Relaxed structures: P6/mmm LaCu2(10-10) on P42/mnm MgSb2O6(101)

6 cells of LaCu2(10-10) on 2 of MgSb2O6(101), with [2-42-3] along [010]; the film is strained by −0.9% and −1.7% in the plane and +1.6% along its normal. The learned potential PET-MAD placed the film on the substrate, for up to three pairs of terminations. DFT then relaxed up to 6 Å on each side of the interface, with the rest of the substrate held and the rest of the film rigid, and the same atoms of each slab alone.

The interface (48 Cu, 24 La, 20 Mg, 120 O and 40 Sb atoms), relaxed in r2SCAN+rVV10:
252
Lattice="-9.3006 0 0 -4.6503 -10.3565 0 0 0 50.4" pbc="T T F"
O -9.856 -10.164 7.311
O -5.206 -10.164 7.311
O -8.121 -6.665 7.484
O -3.471 -6.665 7.484
Mg -9.171 -8.305 7.729
Mg -4.521 -8.305 7.729
O -10.155 -2.504 8.684
O -5.505 -2.504 8.684
O -10.653 -7.688 8.895
O -6.002 -7.688 8.895
Sb -11.799 -5.965 8.939
Sb -7.149 -5.965 8.939
Sb -9.393 -0.708 8.887
Sb -4.743 -0.708 8.887
O -7.892 -4.189 8.962
O -3.241 -4.189 8.962
O -12.848 -9.43 9.056
O -8.198 -9.43 9.056
O -10.216 -5.274 9.949
O -5.566 -5.274 9.949
Sb -9.295 -3.501 10.168
Sb -4.645 -3.501 10.168
O -5.976 -0.062 10.237
O -1.326 -0.062 10.237
Sb -11.582 -8.7 10.341
Sb -6.932 -8.7 10.341
O -8.35 -1.715 10.272
O -3.7 -1.715 10.272
O -7.891 -6.958 10.453
O -3.241 -6.958 10.453
O -6.04 -2.936 11.52
O -1.389 -2.936 11.52
O -10.221 -8.062 11.596
O -5.57 -8.062 11.596
Mg -9.319 -6.231 11.666
Mg -4.669 -6.231 11.666
O -8.385 -4.416 11.72
O -3.735 -4.416 11.72
Mg -6.981 -1.113 11.663
Mg -2.33 -1.113 11.663
O -12.539 -9.626 11.801
O -7.889 -9.626 11.801
O -10.747 -5.613 12.937
O -6.097 -5.613 12.937
Sb -9.301 -9.013 13.045
Sb -4.65 -9.013 13.045
Sb -6.975 -3.835 13.045
Sb -2.325 -3.835 13.045
O -5.542 -0.443 12.956
O -0.891 -0.443 12.956
O -8.38 -7.267 13.199
O -3.729 -7.267 13.199
O -7.896 -2.089 13.199
O -3.246 -2.089 13.199
O -10.705 -8.351 14.284
O -6.055 -8.351 14.284
O -10.221 -3.173 14.284
O -5.571 -3.173 14.284
Sb -11.626 -6.606 14.438
Sb -6.975 -6.606 14.438
Sb -9.301 -1.427 14.438
Sb -4.65 -1.427 14.438
O -13.063 -10 14.535
O -8.412 -10 14.535
O -7.864 -4.821 14.535
O -3.213 -4.821 14.535
O -10.221 -6.006 15.708
O -5.571 -6.006 15.708
O -6.055 -0.828 15.708
O -1.404 -0.828 15.708
Mg -11.626 -9.354 15.819
Mg -6.975 -9.354 15.819
Mg -9.301 -4.176 15.819
Mg -4.65 -4.176 15.819
O -12.547 -7.524 15.93
O -7.896 -7.524 15.93
O -8.38 -2.346 15.93
O -3.729 -2.346 15.93
O -10.189 -8.709 17.103
O -5.539 -8.709 17.103
O -10.737 -3.531 17.103
O -6.087 -3.531 17.103
Sb -9.301 -6.925 17.2
Sb -4.65 -6.925 17.2
Sb -6.975 -1.747 17.2
Sb -2.325 -1.747 17.2
O -8.38 -5.179 17.354
O -3.729 -5.179 17.354
O -7.896 -0.001 17.354
O -3.246 -0.001 17.354
O -10.705 -6.263 18.439
O -6.055 -6.263 18.439
O -5.571 -1.085 18.439
O -0.921 -1.085 18.439
Sb -9.301 -9.696 18.593
Sb -4.65 -9.696 18.593
Sb -6.975 -4.517 18.593
Sb -2.325 -4.517 18.593
O -8.412 -7.912 18.69
O -3.762 -7.912 18.69
O -7.864 -2.733 18.69
O -3.213 -2.733 18.69
O -10.705 -9.096 19.863
O -6.055 -9.096 19.863
O -10.221 -3.918 19.863
O -5.571 -3.918 19.863
Mg -11.626 -7.266 19.974
Mg -6.975 -7.266 19.974
Mg -9.301 -2.088 19.974
Mg -4.65 -2.088 19.974
O -7.896 -5.436 20.085
O -3.246 -5.436 20.085
O -8.38 -0.258 20.085
O -3.729 -0.258 20.085
O -10.189 -6.621 21.258
O -5.539 -6.621 21.258
O -6.087 -1.443 21.258
O -1.437 -1.443 21.258
Sb -11.626 -10.015 21.356
Sb -6.975 -10.015 21.356
Sb -9.301 -4.837 21.356
Sb -4.65 -4.837 21.356
O -12.547 -8.269 21.509
O -7.896 -8.269 21.509
O -8.38 -3.091 21.509
O -3.729 -3.091 21.509
O -10.256 -9.338 22.642
O -5.601 -9.324 22.607
O -10.677 -4.17 22.641
O -6.021 -4.149 22.637
Sb -9.295 -7.607 22.742
Sb -4.632 -7.6 22.73
Sb -2.334 -2.426 22.731
O -8.397 -5.823 22.824
O -3.739 -5.815 22.837
Sb -6.977 -2.414 22.762
O -7.874 -0.642 22.847
O -3.222 -0.646 22.855
O -5.981 -6.969 24.049
O -0.901 -1.84 23.961
Mg -4.737 -10.324 24.116
O -10.645 -7.006 24.096
Mg -11.566 -5.177 24.146
Mg -6.926 -5.185 24.083
O -5.584 -1.824 24.085
Mg -9.344 -10.327 24.181
O -13.008 -8.559 24.191
O -8.38 -8.531 24.242
O -7.857 -3.375 24.35
O -3.213 -3.341 24.291
O -6.149 -9.587 25.514
Sb -11.664 -7.969 25.499
Sb -7.012 -7.838 25.486
O -3.291 -6.199 25.531
O -8.012 -6.146 25.465
Sb -9.323 -2.703 25.497
O -8.359 -0.971 25.526
Sb -4.54 -2.632 25.565
O -10.737 -9.714 25.671
O -5.519 -4.484 25.72
O -3.686 -0.877 25.683
O -10.261 -4.483 25.794
O -1.367 -1.872 26.636
O -5.839 -6.996 26.875
O -12.694 -8.711 26.987
O -10.491 -7.235 26.963
Sb -4.36 -5.643 27.037
O -5.852 -2.046 26.953
Sb -7.37 -0.301 27.049
Sb -9.196 -5.778 27.079
Mg -6.748 -3.771 27.102
O -3.65 -3.53 27.123
Sb -2.379 -0.164 27.102
O -7.924 -8.491 27.167
O -8.549 -3.23 27.277
Mg -1.801 -3.398 27.684
O -10.525 -4.949 28.63
La -9.854 -9.003 28.705
O -6.264 -4.454 28.872
La -6.393 -7.403 29.187
La -4.542 -2.473 29.328
O -2.192 -2.378 29.345
La -8.431 -4.223 29.794
La -0.77 -0.67 29.848
O -5.615 -0.589 29.836
La -11.846 -6.063 30.061
Cu -9.003 -7.126 30.849
Cu -5.505 -4.978 30.845
Cu -7.225 -1.078 30.82
Cu -7.827 -9.46 30.91
Cu -13.044 -8.677 30.869
Cu -1.743 -3.204 31.124
Cu -5.156 -0.161 31.907
Cu -10.985 -8.021 32.025
Cu -5.82 -9.054 32.118
Cu -7.368 -5.854 32.139
Cu -8.965 -2.241 32.102
Cu -3.702 -4.071 32.151
La -4.696 -6.6 33.336
La -6.308 -3.108 33.341
La -10.165 -4.88 33.421
La -2.463 -1.413 33.409
La -12.556 -10.11 33.461
La -8.51 -8.293 33.549
Cu -11.31 -7.524 34.549
Cu -5.153 -0.512 34.489
Cu -5.898 -9.178 34.634
Cu -7.441 -5.677 34.625
Cu -3.605 -3.993 34.624
Cu -9.008 -2.32 34.614
Cu -7.857 -10.03 35.893
Cu -3.981 -8.304 35.893
Cu -9.407 -6.578 35.893
Cu -5.532 -4.851 35.893
Cu -1.656 -3.125 35.893
Cu -7.082 -1.399 35.893
La -10.567 -9.166 37.141
La -6.692 -7.44 37.141
La -2.817 -5.714 37.141
La -8.242 -3.988 37.141
La -4.367 -2.262 37.141
La -0.492 -0.536 37.141
Cu -7.857 -10.031 38.39
Cu -3.982 -8.305 38.39
Cu -9.407 -6.579 38.39
Cu -5.532 -4.853 38.39
Cu -1.657 -3.126 38.39
Cu -7.082 -1.4 38.39
Cu -5.919 -9.168 39.644
Cu -11.345 -7.442 39.644
Cu -7.469 -5.716 39.644
Cu -3.594 -3.99 39.644
Cu -9.02 -2.264 39.644
Cu -5.144 -0.538 39.644
La -12.502 -10.03 40.884
La -8.627 -8.304 40.884
La -4.752 -6.578 40.884
La -10.177 -4.852 40.884
La -6.302 -3.126 40.884
La -2.427 -1.4 40.884
Cu -5.917 -9.167 42.116
Cu -11.343 -7.441 42.116
Cu -7.468 -5.715 42.116
Cu -3.592 -3.989 42.116
Cu -9.018 -2.263 42.116
Cu -5.143 -0.537 42.116
Cu -7.854 -10.03 43.194
Cu -3.978 -8.304 43.194
Cu -9.404 -6.578 43.194
Cu -5.528 -4.852 43.194
Cu -1.653 -3.126 43.194
Cu -7.079 -1.4 43.194

The strained slab of P6/mmm LaCu2(10-10) alone (48 Cu and 24 La atoms), relaxed in r2SCAN+rVV10:
72
Lattice="-9.3006 0 0 -4.6503 -10.3565 0 0 0 26.88" pbc="T T F"
La -10.519 -9.127 6.726
La -6.644 -7.401 6.726
La -2.768 -5.675 6.726
La -8.194 -3.949 6.726
La -4.319 -2.223 6.726
La -0.443 -0.496 6.726
Cu -7.806 -9.989 7.72
Cu -3.93 -8.263 7.72
Cu -9.356 -6.537 7.72
Cu -5.481 -4.811 7.72
Cu -1.605 -3.085 7.72
Cu -7.031 -1.359 7.72
Cu -5.868 -9.125 9.039
Cu -11.293 -7.399 9.039
Cu -7.418 -5.673 9.039
Cu -3.543 -3.947 9.039
Cu -8.968 -2.221 9.039
Cu -5.093 -0.495 9.039
La -12.456 -9.987 10.295
La -8.58 -8.261 10.295
La -4.705 -6.535 10.295
La -10.13 -4.808 10.295
La -6.255 -3.082 10.295
La -2.38 -1.356 10.295
Cu -5.867 -9.123 11.537
Cu -11.292 -7.397 11.537
Cu -7.417 -5.671 11.537
Cu -3.542 -3.944 11.537
Cu -8.967 -2.218 11.537
Cu -5.092 -0.492 11.537
Cu -7.804 -9.985 12.8
Cu -3.929 -8.259 12.8
Cu -9.354 -6.533 12.8
Cu -5.479 -4.807 12.8
Cu -1.604 -3.08 12.8
Cu -7.029 -1.354 12.8
La -10.515 -9.121 14.049
La -6.64 -7.395 14.049
La -2.764 -5.669 14.049
La -8.19 -3.943 14.049
La -4.315 -2.217 14.049
La -0.439 -0.491 14.049
Cu -7.805 -9.986 15.298
Cu -3.93 -8.26 15.298
Cu -9.355 -6.534 15.298
Cu -5.48 -4.808 15.298
Cu -1.605 -3.082 15.298
Cu -7.03 -1.355 15.298
Cu -5.867 -9.123 16.551
Cu -11.292 -7.397 16.551
Cu -7.417 -5.671 16.551
Cu -3.542 -3.945 16.551
Cu -8.967 -2.219 16.551
Cu -5.092 -0.493 16.551
La -12.45 -9.986 17.791
La -8.575 -8.259 17.791
La -4.699 -6.533 17.791
La -10.125 -4.807 17.791
La -6.25 -3.081 17.791
La -2.374 -1.355 17.791
Cu -5.865 -9.122 19.023
Cu -11.291 -7.396 19.023
Cu -7.415 -5.67 19.023
Cu -3.54 -3.944 19.023
Cu -8.965 -2.218 19.023
Cu -5.09 -0.492 19.023
Cu -7.801 -9.985 20.102
Cu -3.926 -8.259 20.102
Cu -9.351 -6.533 20.102
Cu -5.476 -4.807 20.102
Cu -1.601 -3.081 20.102
Cu -7.026 -1.355 20.102

The interface (48 Cu, 24 La, 20 Mg, 120 O and 40 Sb atoms), relaxed in r2SCAN+rVV10:
252
Lattice="-9.3006 0 0 -4.6503 -10.3565 0 0 0 50.4" pbc="T T F"
O -9.856 -10.164 7.467
O -5.206 -10.164 7.467
O -8.121 -6.665 7.64
O -3.471 -6.665 7.64
Mg -9.171 -8.305 7.885
Mg -4.521 -8.305 7.885
O -10.155 -2.504 8.84
O -5.505 -2.504 8.84
Sb -9.393 -0.708 9.043
Sb -4.743 -0.708 9.043
O -10.653 -7.688 9.051
O -6.002 -7.688 9.051
Sb -11.799 -5.965 9.095
Sb -7.149 -5.965 9.095
O -7.892 -4.189 9.119
O -3.241 -4.189 9.119
O -12.848 -9.43 9.212
O -8.198 -9.43 9.212
O -10.216 -5.274 10.105
O -5.566 -5.274 10.105
Sb -9.295 -3.501 10.324
Sb -4.645 -3.501 10.324
O -8.35 -1.715 10.428
O -3.7 -1.715 10.428
O -5.976 -0.062 10.393
O -1.326 -0.062 10.393
Sb -11.582 -8.7 10.497
Sb -6.932 -8.7 10.497
O -7.891 -6.958 10.609
O -3.241 -6.958 10.609
O -6.04 -2.936 11.676
O -1.389 -2.936 11.676
O -10.221 -8.062 11.753
O -5.57 -8.062 11.753
Mg -9.319 -6.231 11.822
Mg -4.669 -6.231 11.822
Mg -6.981 -1.113 11.819
Mg -2.33 -1.113 11.819
O -8.385 -4.416 11.876
O -3.735 -4.416 11.876
O -12.539 -9.626 11.957
O -7.889 -9.626 11.957
O -10.747 -5.613 13.093
O -6.097 -5.613 13.093
O -5.542 -0.443 13.112
O -0.891 -0.443 13.112
Sb -9.301 -9.013 13.201
Sb -4.65 -9.013 13.201
Sb -6.975 -3.835 13.201
Sb -2.325 -3.835 13.201
O -8.38 -7.267 13.355
O -3.729 -7.267 13.355
O -7.896 -2.089 13.355
O -3.246 -2.089 13.355
O -10.705 -8.351 14.44
O -6.055 -8.351 14.44
O -10.221 -3.173 14.44
O -5.571 -3.173 14.44
Sb -11.626 -6.606 14.594
Sb -6.975 -6.606 14.594
Sb -9.301 -1.427 14.594
Sb -4.65 -1.427 14.594
O -13.063 -10 14.691
O -8.412 -10 14.691
O -7.864 -4.821 14.691
O -3.213 -4.821 14.691
O -10.221 -6.006 15.864
O -5.571 -6.006 15.864
O -6.055 -0.828 15.864
O -1.404 -0.828 15.864
Mg -11.626 -9.354 15.975
Mg -6.975 -9.354 15.975
Mg -9.301 -4.176 15.975
Mg -4.65 -4.176 15.975
O -12.547 -7.524 16.086
O -7.896 -7.524 16.086
O -8.38 -2.346 16.086
O -3.729 -2.346 16.086
O -10.189 -8.709 17.259
O -5.539 -8.709 17.259
O -10.737 -3.531 17.259
O -6.087 -3.531 17.259
Sb -9.301 -6.925 17.357
Sb -4.65 -6.925 17.357
Sb -6.975 -1.747 17.357
Sb -2.325 -1.747 17.357
O -8.38 -5.179 17.51
O -3.729 -5.179 17.51
O -7.896 -0.001 17.51
O -3.246 -0.001 17.51
O -10.705 -6.263 18.596
O -6.055 -6.263 18.596
O -5.571 -1.085 18.596
O -0.921 -1.085 18.596
Sb -9.301 -9.696 18.749
Sb -4.65 -9.696 18.749
Sb -6.975 -4.517 18.749
Sb -2.325 -4.517 18.749
O -8.412 -7.912 18.846
O -3.762 -7.912 18.846
O -7.864 -2.733 18.846
O -3.213 -2.733 18.846
O -10.705 -9.096 20.019
O -6.055 -9.096 20.019
O -10.221 -3.918 20.019
O -5.571 -3.918 20.019
Mg -11.626 -7.266 20.13
Mg -6.975 -7.266 20.13
Mg -9.301 -2.088 20.13
Mg -4.65 -2.088 20.13
O -7.896 -5.436 20.241
O -3.246 -5.436 20.241
O -8.38 -0.258 20.241
O -3.729 -0.258 20.241
O -10.189 -6.621 21.414
O -5.539 -6.621 21.414
O -6.087 -1.443 21.414
O -1.437 -1.443 21.414
Sb -11.626 -10.015 21.512
Sb -6.975 -10.015 21.512
Sb -9.301 -4.837 21.512
Sb -4.65 -4.837 21.512
O -12.547 -8.269 21.665
O -7.896 -8.269 21.665
O -8.38 -3.091 21.665
O -3.729 -3.091 21.665
O -5.569 -9.351 22.727
O -10.235 -9.359 22.771
O -10.701 -4.175 22.755
O -6.032 -4.18 22.787
Sb -9.308 -7.612 22.897
Sb -4.663 -7.605 22.893
Sb -6.958 -2.435 22.891
Sb -2.332 -2.429 22.892
O -8.424 -5.82 23.02
O -3.762 -5.828 22.994
O -7.846 -0.659 23.013
O -3.208 -0.641 23.024
O -0.9 -1.867 24.137
O -10.695 -7.047 24.201
O -6.081 -6.996 24.163
O -5.538 -1.835 24.152
Mg -9.309 -0.024 24.241
Mg -11.587 -5.203 24.27
Mg -6.95 -5.175 24.336
Mg -9.351 -10.341 24.354
O -13.057 -8.552 24.368
O -8.429 -8.524 24.424
O -3.241 -3.367 24.411
O -7.844 -3.345 24.432
O -6.125 -9.661 25.451
Sb -7.023 -7.904 25.647
O -10.153 -4.626 25.629
Sb -9.31 -2.823 25.63
O -10.879 -9.752 25.696
Sb -11.704 -7.948 25.651
O -3.286 -6.177 25.712
Sb -4.615 -2.715 25.66
O -7.969 -6.18 25.858
O -5.635 -4.498 25.873
O -8.53 -0.998 25.895
O -3.71 -0.95 25.908
O -1.516 -2.279 26.726
O -5.669 -7.233 26.877
O -6.003 -1.999 26.852
Sb -2.105 -0.379 26.984
O -10.449 -7.36 27.069
O -12.709 -8.712 27.221
Sb -9.327 -5.666 27.197
Sb -4.462 -5.597 27.223
O -3.832 -3.609 27.245
Sb -7.181 -0.348 27.226
O -7.849 -8.76 27.261
O -8.5 -3.557 27.283
Mg -6.651 -3.59 27.735
Mg -2.303 -3.126 28.269
O -6.158 -5.214 28.674
Cu -11.39 -7.94 28.825
La -5.099 -8.205 28.945
O -3.226 -1.439 29.135
Cu -7.595 -6.505 29.183
La -8.731 -9.384 29.333
Cu -8.953 -2.852 29.427
Cu -0.785 -0.668 29.401
Cu -4.946 -1.986 29.453
O -6.671 -2.621 29.553
Cu -3.482 -5.938 29.752
O -2.28 -4.278 29.803
La -10.028 -5.778 30.656
La -7.513 -0.677 30.699
La -6.198 -4.495 30.907
Cu -12.025 -7.921 31.18
La -2.322 -2.309 31.209
Cu -7.34 -7.622 31.394
Cu -5.809 -9.654 31.493
Cu -4.924 -7.212 31.928
Cu -8.855 -3.296 31.945
Cu -4.99 -1.482 32.048
Cu -3.482 -5.294 32.119
Cu -8.161 -9.927 32.315
Cu -13.168 -9.256 33.026
Cu -9.261 -7.756 32.989
Cu -10.79 -4.288 33.208
Cu -6.934 -2.433 33.168
La -6.503 -8.45 34.272
La -10.447 -10.157 34.359
La -11.979 -6.83 34.392
La -8.116 -5.088 34.359
La -4.242 -3.347 34.439
La -9.591 -1.551 34.442
Cu -13.125 -9.355 35.584
Cu -9.25 -7.629 35.584
Cu -5.375 -5.903 35.584
Cu -10.8 -4.177 35.584
Cu -6.925 -2.451 35.584
Cu -3.05 -0.725 35.584
Cu -5.762 -10.217 36.855
Cu -11.187 -8.491 36.855
Cu -7.312 -6.765 36.855
Cu -3.437 -5.039 36.855
Cu -8.862 -3.313 36.855
Cu -4.987 -1.587 36.855
La -8.473 -9.354 38.104
La -4.597 -7.628 38.104
La -10.023 -5.901 38.104
La -6.147 -4.175 38.104
La -2.272 -2.449 38.104
La -7.697 -0.723 38.104
Cu -5.763 -10.217 39.353
Cu -11.188 -8.491 39.353
Cu -7.313 -6.765 39.353
Cu -3.438 -5.039 39.353
Cu -8.863 -3.313 39.353
Cu -4.988 -1.587 39.353
Cu -13.125 -9.357 40.574
Cu -9.249 -7.631 40.574
Cu -5.374 -5.905 40.574
Cu -10.799 -4.179 40.574
Cu -6.924 -2.453 40.574
Cu -3.049 -0.727 40.574
La -10.416 -10.226 41.821
La -6.541 -8.5 41.821
La -11.966 -6.774 41.821
La -8.091 -5.048 41.821
La -4.215 -3.322 41.821
La -9.641 -1.596 41.821
Cu -13.129 -9.362 42.974
Cu -9.253 -7.636 42.974
Cu -5.378 -5.91 42.974
Cu -10.803 -4.184 42.974
Cu -6.928 -2.458 42.974
Cu -3.053 -0.732 42.974

The strained slab of P6/mmm LaCu2(10-10) alone (48 Cu and 24 La atoms), relaxed in r2SCAN+rVV10:
72
Lattice="-9.3006 0 0 -4.6503 -10.3565 0 0 0 26.88" pbc="T T F"
Cu -5.817 -10.289 6.662
Cu -11.247 -8.562 6.662
Cu -7.368 -6.845 6.662
Cu -3.496 -5.11 6.662
Cu -8.921 -3.384 6.661
Cu -5.041 -1.669 6.662
La -8.533 -9.43 7.85
La -10.082 -5.976 7.85
La -4.656 -7.701 7.853
La -6.208 -4.251 7.851
La -2.33 -2.523 7.852
La -7.755 -0.798 7.85
Cu -5.819 -10.29 9.07
Cu -11.244 -8.565 9.07
Cu -7.37 -6.839 9.07
Cu -3.494 -5.111 9.07
Cu -8.919 -3.387 9.07
Cu -5.044 -1.661 9.07
Cu -13.181 -9.428 10.289
Cu -9.307 -7.702 10.289
Cu -5.432 -5.974 10.289
Cu -10.857 -4.25 10.289
Cu -6.981 -2.523 10.289
Cu -3.107 -0.796 10.289
La -10.469 -10.29 11.576
La -6.594 -8.563 11.575
La -12.019 -6.837 11.575
La -8.144 -5.111 11.575
La -4.269 -3.385 11.576
La -9.694 -1.659 11.575
Cu -13.181 -9.425 12.795
Cu -9.305 -7.699 12.795
Cu -5.43 -5.973 12.795
Cu -10.855 -4.247 12.795
Cu -6.98 -2.521 12.795
Cu -3.105 -0.795 12.795
Cu -5.817 -10.287 14.066
Cu -11.242 -8.561 14.066
Cu -7.367 -6.835 14.066
Cu -3.492 -5.109 14.066
Cu -8.917 -3.383 14.066
Cu -5.042 -1.657 14.066
La -8.528 -9.424 15.315
La -4.653 -7.698 15.315
La -10.078 -5.972 15.315
La -6.203 -4.245 15.315
La -2.327 -2.519 15.315
La -7.753 -0.793 15.315
Cu -5.818 -10.287 16.564
Cu -11.244 -8.561 16.564
Cu -7.368 -6.835 16.564
Cu -3.493 -5.109 16.564
Cu -8.918 -3.383 16.564
Cu -5.043 -1.657 16.564
Cu -13.18 -9.428 17.785
Cu -9.305 -7.702 17.785
Cu -5.429 -5.975 17.785
Cu -10.855 -4.249 17.785
Cu -6.98 -2.523 17.785
Cu -3.104 -0.797 17.785
La -10.471 -10.296 19.032
La -6.596 -8.57 19.032
La -12.021 -6.844 19.032
La -8.146 -5.118 19.032
La -4.271 -3.392 19.032
La -9.696 -1.666 19.032
Cu -13.184 -9.432 20.185
Cu -9.309 -7.706 20.185
Cu -5.433 -5.98 20.185
Cu -10.859 -4.254 20.185
Cu -6.984 -2.528 20.185
Cu -3.108 -0.802 20.185
